Relaxed surfaces of KLaWO5 (P212121)

Miller indices refer to the conventional cell with roughly a = 12.0 Å, b = 4.0 Å, c = 11.9 Å. A slab's termination, or an adsorbate's site, needn't be the most stable one. Unless it was free, the lattice is the bulk crystal's, which may come from another functional.

A (013) slab (16 K, 16 La, 80 O and 16 W atoms), relaxed in r2SCAN with the first 76 atoms held:
128
Lattice="11.8823 0 0 0 16.7303 0 0 0 31.1247" pbc="T T F"
O 3.502 15.061 12.414
O 2.439 6.769 12.486
O 2.941 0.981 12.631
O 3 9.342 12.627
O 6.012 6.512 12.701
O 11.811 14.849 12.674
O 0.071 11.89 12.848
O 8.883 0.69 12.918
O 5.87 3.552 12.875
O 8.941 9.06 12.922
O 9.443 3.341 13.135
O 8.38 11.633 13.063
O 8.77 5.802 13.396
O 9.053 14.165 13.394
W 3.679 16.398 13.62
K 1.142 2.744 13.675
K 4.799 11.102 13.668
O 5.421 16.597 13.71
O 0.52 8.28 13.757
La 4.587 5.242 14.012
W 2.262 8.373 13.955
La 1.354 13.558 13.964
La 10.529 15.991 14.325
La 7.295 7.675 14.373
W 8.203 12.86 14.381
O 11.362 4.635 14.626
O 6.461 12.953 14.58
K 7.083 1.759 14.661
W 9.62 4.835 14.717
K 10.74 10.131 14.668
O 3.112 7.068 14.942
O 2.829 15.431 14.941
O 3.502 1.161 15.202
O 2.439 9.6 15.274
O 2.941 3.812 15.419
O 3 12.173 15.415
O 11.811 0.95 15.462
O 6.012 9.343 15.489
O 0.071 14.721 15.636
O 8.883 3.522 15.706
O 5.87 6.383 15.663
O 8.941 11.891 15.71
O 9.443 6.172 15.923
O 8.38 14.464 15.851
O 9.053 0.266 16.182
O 8.77 8.633 16.184
W 3.679 2.498 16.408
O 5.421 2.698 16.498
K 1.142 5.575 16.463
O 0.52 11.111 16.545
K 4.799 13.933 16.456
W 2.262 11.204 16.743
La 4.587 8.073 16.8
La 1.354 16.389 16.752
La 10.529 2.092 17.113
La 7.295 10.506 17.161
W 8.203 15.691 17.169
K 7.083 4.59 17.449
O 11.362 7.466 17.414
O 6.461 15.784 17.368
W 9.62 7.666 17.505
K 10.74 12.962 17.456
O 2.829 1.532 17.729
O 3.112 9.899 17.73
O 3.502 3.993 17.99
O 2.439 12.431 18.062
O 11.811 3.781 18.25
O 2.941 6.643 18.207
O 3 15.004 18.203
O 6.012 12.174 18.277
O 0.071 0.821 18.424
O 8.883 6.353 18.494
O 5.87 9.214 18.451
O 8.941 14.722 18.498
O 8.38 0.565 18.639
O 9.443 9.003 18.711
O 8.577 16.434 7.923
O 11.369 15.892 8.808
La 7.416 1.825 9.116
W 9.673 15.932 9.23
O 3.137 6.157 9.786
O 6.142 3.557 10.005
O 9.201 14.422 10.047
O 9.352 0.582 10.364
O 6.106 0.779 10.362
O 8.284 8.131 10.432
O 8.8 3.019 10.636
O 9.272 10.869 10.583
O 0.536 5.374 10.812
K 4.676 8.248 10.881
K 1.175 16.331 10.946
W 2.241 5.57 11.165
La 4.733 2.302 11.378
W 8.226 9.629 11.376
La 7.269 4.884 11.558
O 6.497 9.994 11.602
O 3.017 4.062 11.848
La 10.359 12.782 11.75
O 11.373 1.695 11.897
K 10.813 7.287 11.875
K 6.982 15.458 11.87
W 9.646 1.998 11.956
K 4.872 0.046 19.25
W 3.705 5.335 19.168
O 5.431 5.639 19.227
O 8.958 3.272 19.276
K 1.041 8.606 19.255
La 4.418 11.282 19.374
O 0.556 14.07 19.523
La 1.327 2.45 19.566
La 10.674 5.032 19.746
W 2.285 14.435 19.748
W 8.182 1.763 19.96
K 7.117 7.733 20.178
K 10.617 15.816 20.244
O 6.477 1.96 20.312
O 2.859 4.315 20.488
O 3.331 13.195 20.541
O 2.343 15.933 20.693
O 0.164 6.555 20.762
O 3.411 6.751 20.761
O 0.201 3.777 21.12
O 3.26 9.642 21.077
O 9.078 1.176 21.339
W 3.732 8.132 21.894
La 1.475 5.508 22.009
O 5.428 8.172 22.317
O 2.635 7.63 23.202

A (112) slab (16 K, 16 La, 80 O and 16 W atoms), relaxed in r2SCAN with the first 58 atoms held:
128
Lattice="12.529 0 0 -2.5202 13.9503 0 0 0 30.0231" pbc="T T F"
O 0.426 12.352 12.44
O 2.726 2.201 12.469
O 7.877 9.18 12.476
O 8.56 1.72 12.624
O -1.25 7.3 12.566
O 4.491 10.726 12.65
O 10.487 10.498 12.69
O 8.916 5.589 12.771
O 2.043 8.839 12.849
O 7.112 12.026 12.835
O 3.7 13.922 12.771
O 2.23 5.095 12.904
W 3.76 9.096 13.108
W 10.503 5.93 13.441
La 0.874 3.322 13.521
K 6.719 6.855 13.539
O 6.104 2.548 13.628
O -2.018 12.902 13.583
K 3.884 0.266 14.141
O 11.852 1.336 14.141
O 4.852 4.722 14.162
La 8.468 10.726 14.189
La 5.27 12.5 14.269
O 11.385 4.591 14.353
O 4.383 7.978 14.377
K -0.172 9.041 14.364
O 3.239 10.307 14.848
K 9.515 2.462 14.981
La 2.812 6.024 15.046
O 10.101 6.816 14.967
W -2.42 13.92 15.023
W 5.583 3.627 15.454
O 1.687 0.438 15.611
O 1.465 4.236 15.64
O 6.617 11.216 15.647
O 10.019 9.336 15.737
O 7.3 3.756 15.795
O 3.231 12.762 15.821
O 4.96 2.008 15.942
O 7.656 7.625 15.942
O 9.227 12.534 15.861
O 8.372 0.111 16.006
O 0.783 10.875 16.02
O 0.97 7.131 16.075
W 2.5 11.132 16.279
W 9.243 7.965 16.612
La -0.386 5.358 16.692
K 5.459 8.891 16.711
O 11.771 0.988 16.754
O 4.844 4.584 16.799
K 2.624 2.302 17.312
O 10.592 3.372 17.312
O 3.592 6.758 17.333
La 6.531 0.586 17.44
La 7.208 12.762 17.36
O 10.124 6.626 17.524
O 3.123 10.014 17.548
K -1.432 11.076 17.535
O 7.16 0.225 7.709
O 6.751 5.301 8.741
K 9.481 12.226 8.65
La 5.391 1.895 8.898
O 7.273 13.652 8.979
O 4.419 6.951 9.08
W 5.519 13.511 9.095
O 10.644 3.764 9.19
O 0.531 5.3 9.543
O 5.082 11.821 9.471
O 4.247 0.265 9.587
W 5.989 6.539 9.742
O 3.628 2.953 9.798
O 7.126 7.939 9.974
O 8.531 10.485 10.119
W -0.535 4.107 10.248
O 7.424 0.59 10.437
O -0.744 10.758 10.416
La 2.351 1.158 10.532
K 8.439 4.231 10.551
K 2.131 7.138 10.614
O 0.325 2.579 10.731
K 2.608 12.05 10.91
O -1.868 13.216 10.869
O 6.169 2.7 11
La 9.569 8.88 11.045
La 6.447 10.294 11.074
O 5.775 5.693 11.324
K 10.79 0.259 11.726
O 4.525 8.353 11.672
O 11.329 4.708 11.813
W -1.13 11.818 11.779
La 4.092 4.047 11.878
W 6.841 1.589 12.311
O 2.05 12.397 18.045
K 8.189 4.724 18.116
O 8.913 8.826 18.146
W 11.353 1.998 18.19
La 1.477 8.017 18.213
W 4.072 5.673 18.742
O 0.103 6.268 18.794
O 0.384 2.461 18.858
O 8.936 11.626 18.893
O 5.314 13.386 18.876
O 10.493 0.607 19.045
O 7.205 2.317 18.966
O -0.344 9.082 18.969
O 3.381 4.049 19.098
O 4.39 1.024 19.197
O 6.507 10.119 19.203
O 5.735 5.496 19.358
O -0.449 13.148 19.428
W 1.308 13.255 19.442
La 10.648 7.722 19.655
O 10.387 2.962 19.884
O 3.164 6.643 19.92
K 4.226 11.159 19.949
W 8.033 10.55 20.026
La 5.518 2.925 20.303
La 8.408 1.036 20.522
K 1.181 4.63 20.514
O 9.536 5.649 20.637
K 9.829 13.371 20.69
O 9.061 9.287 20.793
O 1.971 12.559 20.889
W 10.138 4.089 21.275
O 7.595 11.717 21.276
O 6.503 1.512 21.487
O 11.646 4.311 22.141
O 8.921 3.198 22.19

A (213) slab (20 K, 20 La, 100 O and 20 W atoms), relaxed in r2SCAN with the first 81 atoms held:
160
Lattice="14.2948 0 0 -6.6267 15.3619 0 0 0 30.3123" pbc="T T F"
La 9.805 6.855 12.303
O 10.573 0.062 12.396
O 12.745 2.27 12.384
O 7.493 7.846 12.518
O 5.802 9.874 12.532
La 4.905 1.311 12.586
W 1.789 6.038 12.555
O 10.055 2.519 12.919
O 8.455 4.715 12.877
O 3.112 10.36 12.868
O 5.193 12.414 12.898
K 0.642 11.31 12.987
O 1.311 4.401 13.137
K 5.853 5.513 13.058
O -3.498 14.244 13.055
O 3.352 6.494 13.213
O -1.958 12.106 13.165
La 8.26 0.108 13.409
O -0.994 8.973 13.522
O 2.556 1.392 13.641
O 0.642 6.999 13.572
O -6.208 14.512 13.613
La -3.343 9.999 13.78
W 4.445 11.037 13.788
K -1.289 4.443 13.951
W 9.203 3.608 14.086
O 4.859 3.131 14.16
O 8.789 10.884 14.245
W -4.645 15.084 14.173
O 9.775 8.086 14.342
O 6.081 0.435 14.378
K 5.586 14.5 14.606
La 7.597 8.986 14.827
O 8.364 2.193 14.92
O 10.536 4.4 14.908
O 5.284 9.976 15.042
La 2.696 3.441 15.11
W -0.42 8.168 15.079
O 3.593 12.005 15.056
O 7.846 4.65 15.442
O 6.246 6.846 15.401
O 0.903 12.49 15.392
O 2.984 14.545 15.422
K -1.567 13.44 15.511
O 0.92 1.012 15.579
K 3.644 7.643 15.582
O -0.898 6.531 15.661
O 1.143 8.624 15.737
O -4.167 14.236 15.689
La 6.051 2.239 15.933
O -3.203 11.104 16.046
O 12.505 1.281 16.137
O -1.567 9.129 16.096
O 0.347 3.523 16.165
La 8.743 12.13 16.304
W 2.236 13.167 16.311
K 10.797 6.573 16.475
W 6.994 5.738 16.61
W -0.227 1.853 16.697
O 2.65 5.261 16.684
O 6.58 13.014 16.769
O 3.872 2.565 16.902
O 7.567 10.216 16.866
K 10.003 1.269 17.13
O 6.155 4.323 17.444
O 8.327 6.531 17.432
La 5.388 11.116 17.351
La 0.487 5.571 17.634
W -2.628 10.298 17.603
O 3.075 12.107 17.566
O 1.384 14.135 17.58
O 7.402 1.313 17.946
O 4.037 8.976 17.925
O -1.306 14.62 17.916
K 2.851 0.209 18.035
O 5.637 6.78 17.966
O -1.289 3.142 18.103
K 1.435 9.774 18.106
O 0.251 1.004 18.213
O -3.107 8.661 18.185
O -1.066 10.755 18.261
O 9.535 7.233 7.584
O 7.483 5.369 8.442
O 1.365 9.219 8.371
O 3.445 4.034 8.493
O 0.815 12.025 8.831
W 8.733 6.479 8.928
La 1.063 5.63 8.966
O -1.372 9.725 9.05
W 0.306 10.337 9.221
O -0.982 6.45 9.344
K -4.163 9.984 9.389
O 2.613 14.571 9.525
O 0.079 3.934 9.696
O 9.911 5.532 9.961
O 8.202 7.761 10.108
La 0.499 14.192 10.129
W 3.804 3.706 10.183
La 12.204 4.623 10.163
O 5.488 8.298 10.232
O 10.79 2.501 10.285
K 8.1 3.168 10.292
O 12.39 0.207 10.538
O 7.624 10.316 10.499
K 3.065 8.861 10.615
O -1.113 12.151 10.624
O 3.237 2.104 10.697
O 5.486 3.746 10.747
O 0.644 9.849 10.919
La 3.837 13.597 10.872
K 0.685 1.72 11.045
O 2.84 4.98 11.025
O 1.231 6.885 11.013
O -3.908 12.299 10.982
La -1.178 8.024 11.107
W 6.75 8.967 11.239
O -1.83 14.613 11.154
W 11.488 1.395 11.502
W -2.376 12.919 11.605
O 7.06 0.877 11.671
O -3.317 8.774 11.756
O 1.763 13.559 11.946
O -2.271 6.014 11.956
K 7.927 12.334 12.067
La 3.836 4.386 18.36
O -5.407 13.267 18.508
O -3.7 11.25 18.677
O 10.156 3.606 18.815
La 6.462 14.203 18.789
W 6.47 0.146 18.934
O -2.084 5.75 18.88
K 8.526 8.89 18.916
O 0.504 7.472 19.079
W 4.761 7.85 19.123
O 4.358 15.034 19.062
W 11.834 3.99 19.173
O 5.203 12.338 19.379
K 7.671 3.352 19.532
O 1.628 4.713 19.466
La 3.005 13.438 19.561
O 5.479 1.293 19.856
O 3.92 6.399 19.927
La -1.512 7.804 20.015
O 6.034 8.671 20.008
K -1.192 12.53 20.192
W -5.119 12.582 20.187
O 0.738 14.518 20.165
O 3.239 8.802 20.4
K 0.365 2.497 20.458
O 8.692 10.917 20.596
O 1.711 11.312 20.57
O 12.232 3.54 20.807
La 1.614 6.649 20.925
O -3.613 13.12 20.929
O 7.831 13.531 20.915
O -0.525 6.696 21.483
W 2.513 10.024 21.525
K 6.227 11.131 21.508
O 1.328 9.002 22.352
O 3.732 10.715 22.572

A (212) slab (16 K, 16 La, 80 O and 16 W atoms), relaxed in r2SCAN with the first 65 atoms held:
128
Lattice="14.2948 0 0 -4.4178 13.4702 0 0 0 30.0078" pbc="T T F"
O 5.802 7.071 12.245
O 3.352 3.623 12.28
K 7.795 9.607 12.27
O 1.663 10.923 12.289
O 4.859 0.142 12.58
W 9.203 0.624 12.597
K 13.006 1.47 12.62
O 0.642 4.052 12.727
O 3.112 7.485 12.665
O -0.994 6.001 13.048
K 0.642 8.397 12.96
O 5.193 9.498 13.08
O 3.946 12.549 13.151
O -1.958 9.145 13.285
La 10.952 6.96 13.493
La 2.696 0.269 13.571
O 10.536 1.249 13.553
O -3.498 11.265 13.577
O 9.775 4.975 13.688
W 4.445 7.978 13.696
O 7.846 1.394 14.124
O 8.789 7.742 14.116
O 8.087 11.425 14.175
La 1.633 12.404 14.155
La 7.597 5.769 14.332
W -0.42 4.918 14.427
O 6.246 3.559 14.495
O 0.347 0.151 14.623
O -0.898 3.201 14.691
O 5.284 6.701 14.729
K 3.644 4.309 14.823
W 9.65 11.882 14.833
O 3.593 8.691 15.123
K 5.586 11.227 15.148
O 1.143 5.243 15.159
O -0.545 12.543 15.167
O 2.65 1.762 15.459
W 6.994 2.244 15.475
K 10.797 3.09 15.499
O 0.903 9.105 15.544
O -1.567 5.672 15.605
K -1.567 10.016 15.839
O 11.092 7.62 15.927
O 6.155 0.698 16.03
O 2.984 11.117 15.959
O 10.128 10.764 16.163
La 0.487 1.889 16.45
O 8.327 2.869 16.431
La 8.743 8.58 16.372
O 8.588 12.885 16.455
O 7.567 6.595 16.566
W 2.236 9.598 16.574
La 3.842 0.554 17.033
O 5.637 3.014 17.003
O 6.58 9.361 16.995
O 5.878 13.044 17.053
La 5.388 7.388 17.21
W 11.666 6.538 17.305
O 4.037 5.179 17.374
O 12.433 1.771 17.501
O 11.188 4.821 17.57
O 3.075 8.321 17.608
W 11.858 0.031 17.711
K 1.435 5.928 17.701
O 1.384 10.311 18.002
O 1.384 7.517 7.936
O -1.328 7.327 8.785
W 0.25 8.174 9.084
O 0.55 9.956 9.064
K 10.46 8.035 9.422
K 2.986 6.145 9.522
O 5.576 5.8 9.623
O 1.436 4.043 10.027
O 2.583 12.291 10.088
O 7.776 7.601 10.179
O 0.745 7.327 10.594
La -1.125 5.449 10.68
O -1.425 9.473 10.683
La 0.463 11.88 10.655
W 6.692 6.381 10.838
O 12.124 3.561 11.111
O 11.033 6.138 11.256
O 10.215 9.805 11.327
La 3.815 11.142 11.285
O 5.575 13.128 11.323
O 8.534 1.988 11.625
W 1.765 3.282 11.599
La 10.013 4.025 11.607
O 7.63 5.014 11.557
O 1.464 1.526 11.662
O -1.786 11.916 11.773
K 5.929 2.536 11.889
W -2.456 10.21 11.92
O 1.625 0.55 18.002
O -1.048 6.789 18.081
K 3.24 12.832 18.076
O 0.651 3.353 18.217
W 4.749 3.854 18.345
K 8.546 4.816 18.355
O 10.577 7.317 18.49
O 8.847 9.306 18.734
O -1.387 10.892 18.698
K 10.388 11.59 18.814
O 3.784 2.388 18.852
O 0.687 12.947 18.878
O 7.69 12.6 19.208
La 6.437 10.155 19.275
La -1.169 3.598 19.36
O 6.052 4.467 19.356
O 5.163 8.251 19.428
O 4.329 10.956 19.566
La 2.941 9.346 19.815
W -0.343 11.808 19.804
La 1.677 1.669 19.947
O 3.345 4.748 19.912
W 9.143 8.256 20.231
K -1.162 8.435 20.202
O -0.481 1.832 20.284
O 8.654 6.545 20.272
O 1.743 7.169 20.367
O -1.472 12.863 20.71
O 0.608 10.652 20.788
O 0.638 4.529 20.947
W 2.137 5.524 20.99
O 10.646 8.629 21.062
O 7.783 9.005 21.13
K 6.152 6.507 21.192
O 2.821 5.65 22.578
